Relaxed point defects in Hf5ZrN5 (C2/m)

Each is one defect in a periodic cell, named by the atoms that it adds and removes. Nearby atoms may have rearranged, and its site needn't be the most stable one. Unless it was free, the lattice is the bulk crystal's, which may come from another functional.

One interstitial Co atom (CoHf30N30Zr6), relaxed in r2SCAN with the lattice free:
67
Lattice="-3.0306 -6.8829 -6.0757 6.0611 0 12.1515 -10.1562 0 -0.0017" pbc="T T T"
Hf -10.168 -6.881 -5.053
N -5.106 -6.86 -5.076
Hf -12.158 -4.588 -4.05
N -12.126 -6.86 -4.028
Hf -7.091 -6.88 -4.031
N -7.058 -4.592 -4.049
N -4.052 -4.591 -3.051
Zr -9.137 -4.59 -3.047
Hf -6.092 -4.595 -2.06
N -1.058 -4.615 -2.063
N -6.126 -6.882 -2.042
N -8.078 -4.615 -1.015
Hf -3.015 -4.594 -1.038
Hf -8.054 -2.296 -1.043
N -3.068 -2.296 -1.024
Hf -5.077 -6.874 -0.008
Hf -10.155 -4.639 -0.008
Co -10.155 -2.296 -0.008
Hf -5.077 -2.296 -0.008
Hf -7.138 -4.594 1.023
N -2.075 -4.615 1
N -7.085 -2.296 1.009
Hf -2.099 -2.296 1.028
N -4.027 -6.882 2.027
N -9.095 -4.615 2.048
Hf -4.061 -4.595 2.045
N -4.064 -2.296 2.042
Hf -9.102 -2.296 2.075
N -6.101 -4.591 3.036
Zr -1.016 -4.59 3.032
N -6.101 -0.001 3.036
Zr -1.016 -0.002 3.032
Zr -6.103 -2.296 3.06
N -1.044 -2.296 3.074
Hf -3.062 -6.88 4.016
N 1.973 -6.86 4.013
N -3.095 -4.592 4.034
Hf 2.005 -4.588 4.035
Hf -3.074 -2.296 4.037
Hf 2.005 -0.004 4.035
N 1.984 -2.296 4.065
Hf 0.015 -6.881 5.037
Hf -5.053 -4.575 5.044
Hf -5.053 -0.017 5.044
N -5.047 -6.86 5.061
N 0.006 -4.592 5.075
N -5.066 -2.296 5.069
Hf 0.018 -2.296 5.065
N 0.006 0.001 5.075
Hf -7.124 -6.836 6.067
Hf -2.046 -4.601 6.068
Hf -7.124 -2.296 6.067
N -4.098 -4.592 7.062
Hf 0.961 -4.575 7.092
Hf -4.11 -2.296 7.071
N 0.975 -2.296 7.067
N -4.098 0.001 7.062
Hf 0.961 -0.017 7.092
N -6.076 -2.296 8.072
Hf -1.018 -2.296 8.099
Hf -6.097 -0.004 8.101
N -3.048 -2.296 9.063
Zr 2.011 -2.296 9.076
Zr -3.076 -0.002 9.104
N 2.009 -0.001 9.1
N -0.028 -2.296 10.095
Hf 5.01 -2.296 10.061
